Relaxed structures: P6/mmm YB2(11-20) on Fd-3m MgAl2O4(110)

2 cells of YB2(11-20) on 1 of MgAl2O4(110), with [1-100] along [1-10]; the film is strained by +4.4% and −0.1% in the plane and −0.7% along its normal. The learned potential PET-MAD placed the film on the substrate, for up to three pairs of terminations. DFT then relaxed up to 6 Å on each side of the interface, with the rest of the substrate held and the rest of the film rigid, and the same atoms of each slab alone.

The interface (28 Al, 28 B, 14 Mg, 56 O and 14 Y atoms), relaxed in r2SCAN+rVV10:
140
Lattice="5.7005 0 0 0 8.0617 0 0 0 44.8" pbc="T T F"
O 3.697 4.549 6.932
O 2.929 1.198 7.137
Al 3.006 3.001 7.265
Mg 2.95 5.984 8.131
O 1.476 2.97 8.195
Mg 5.477 4.125 8.184
O 1.402 7.169 8.34
Al 1.571 0.89 8.411
O 4.378 7.204 8.448
Al 4.166 0.88 8.553
O 4.21 2.736 8.596
O 0.067 0.906 9.472
Al 0.059 6.991 9.624
O 2.78 1.151 9.754
Al 2.868 3.035 9.899
O 2.862 4.902 9.879
O 0.004 5.119 9.852
Mg 0.008 1.99 11.136
O 1.563 3.14 11.193
O 4.139 3.13 11.245
Al 1.419 5.048 11.16
Al 4.286 5.063 11.173
O 1.259 6.923 11.164
O 4.456 6.942 11.185
Mg 2.849 7.974 11.239
O 2.85 4.93 12.447
O 0 5.147 12.447
Al 2.85 3.023 12.601
Al 0 7.054 12.601
O 0 0.899 12.754
O 2.85 1.116 12.754
Al 1.425 1.008 14.026
Al 4.275 1.008 14.026
O 1.578 2.915 14.026
O 4.122 2.915 14.026
Mg 0 4.031 14.026
Mg 2.85 6.046 14.026
O 1.272 7.162 14.026
O 4.429 7.162 14.026
O 0 0.899 15.297
O 2.85 1.116 15.297
Al 2.85 3.023 15.451
Al 0 7.054 15.451
O 2.85 4.93 15.604
O 0 5.147 15.604
Mg 2.85 0 16.876
Mg 0 2.015 16.876
O 1.578 3.131 16.876
O 4.122 3.131 16.876
Al 1.425 5.039 16.876
Al 4.275 5.039 16.876
O 1.272 6.946 16.876
O 4.429 6.946 16.876
O 2.85 4.93 18.148
O 0 5.147 18.148
Al 2.85 3.023 18.301
Al 0 7.054 18.301
O 0 0.899 18.454
O 2.85 1.116 18.454
Al 1.425 1.008 19.726
Al 4.275 1.008 19.726
O 1.578 2.915 19.726
O 4.122 2.915 19.726
Mg 0 4.031 19.726
Mg 2.85 6.046 19.726
O 1.272 7.162 19.726
O 4.429 7.162 19.726
O 0 0.899 20.998
O 2.85 1.116 20.998
Al 2.85 3.023 21.151
Al 0 7.054 21.151
O 2.85 4.93 21.305
O 0 5.147 21.305
Mg 0.014 2.007 22.597
O 1.583 3.136 22.58
O 4.13 3.128 22.584
Al 1.429 5.041 22.558
Al 4.275 5.048 22.558
O 1.27 6.943 22.554
O 4.429 6.956 22.582
Mg 2.837 8.056 22.578
O 0.003 5.168 23.815
O 2.861 4.907 23.85
Al 2.863 3.026 24.03
Al 0.021 7.049 24.052
O 5.696 0.908 24.222
O 2.806 1.139 24.16
Al 4.221 0.988 25.295
Mg 5.598 4.127 25.349
O 1.314 7.189 25.324
O 4.2 2.825 25.431
O 1.508 2.889 25.377
Mg 2.784 6.05 25.382
O 4.381 7.177 25.394
Al 1.43 0.903 25.511
O 3.079 0.805 26.771
O 3.151 4.834 26.888
Al 1.741 3.416 27.047
Y 4.628 7.101 27.686
Y 4.476 3.038 27.857
B 0.692 1.168 28.023
B 2.466 1.21 28.072
B 0.737 4.988 28.133
B 2.514 5.096 28.234
B 5.397 1.062 29.538
B 3.535 1.066 29.574
B 3.544 5.116 29.641
B 5.41 5.082 29.596
Y 1.622 7.166 29.567
Y 1.626 3.04 29.73
B 0.673 1.063 31.24
B 2.58 1.059 31.239
Y 4.475 3.079 31.225
B 0.68 5.13 31.244
B 2.576 5.134 31.247
Y 4.475 7.113 31.196
B 3.521 1.073 32.866
B 5.427 1.074 32.866
Y 1.623 3.089 32.865
B 3.521 5.104 32.866
B 5.427 5.105 32.866
Y 1.623 7.12 32.865
B 0.678 1.074 34.472
B 2.57 1.074 34.47
Y 4.475 3.09 34.525
B 0.678 5.105 34.472
B 2.57 5.104 34.47
Y 4.475 7.121 34.525
Y 1.624 3.088 36.114
Y 1.624 7.119 36.114
B 3.568 1.071 36.161
B 5.385 1.074 36.158
B 3.568 5.102 36.161
B 5.385 5.105 36.158
B 0.799 1.073 37.503
B 2.45 1.077 37.499
B 0.799 5.104 37.503
B 2.45 5.107 37.499
Y 4.478 3.092 37.913
Y 4.478 7.123 37.913

The strained slab of P6/mmm YB2(11-20) alone (28 B and 14 Y atoms), relaxed in r2SCAN+rVV10:
42
Lattice="5.7005 0 0 0 8.0617 0 0 0 24" pbc="T T F"
Y 4.485 3.11 7.014
Y 4.485 7.141 7.014
B 0.827 1.094 7.394
B 2.442 1.095 7.394
B 0.827 5.125 7.394
B 2.442 5.125 7.394
B 3.569 1.094 8.724
B 5.4 1.095 8.725
B 3.569 5.125 8.724
B 5.4 5.126 8.725
Y 1.634 3.11 8.76
Y 1.634 7.141 8.76
B 0.699 1.094 10.408
B 2.569 1.095 10.408
Y 4.484 3.11 10.353
B 0.699 5.125 10.408
B 2.569 5.125 10.408
Y 4.484 7.141 10.353
B 3.532 1.094 12.001
B 5.437 1.095 12
Y 1.633 3.11 11.999
B 3.532 5.125 12.001
B 5.437 5.126 12
Y 1.633 7.141 11.999
B 0.689 1.095 13.606
B 2.581 1.094 13.604
B 0.689 5.126 13.606
B 2.581 5.125 13.604
Y 4.485 3.111 13.659
Y 4.485 7.142 13.659
Y 1.635 3.109 15.248
Y 1.635 7.14 15.248
B 3.579 1.092 15.295
B 5.396 1.095 15.292
B 3.579 5.123 15.295
B 5.396 5.126 15.292
B 0.81 1.094 16.637
B 2.461 1.097 16.633
B 0.81 5.125 16.637
B 2.461 5.128 16.633
Y 4.489 3.113 17.047
Y 4.489 7.144 17.047
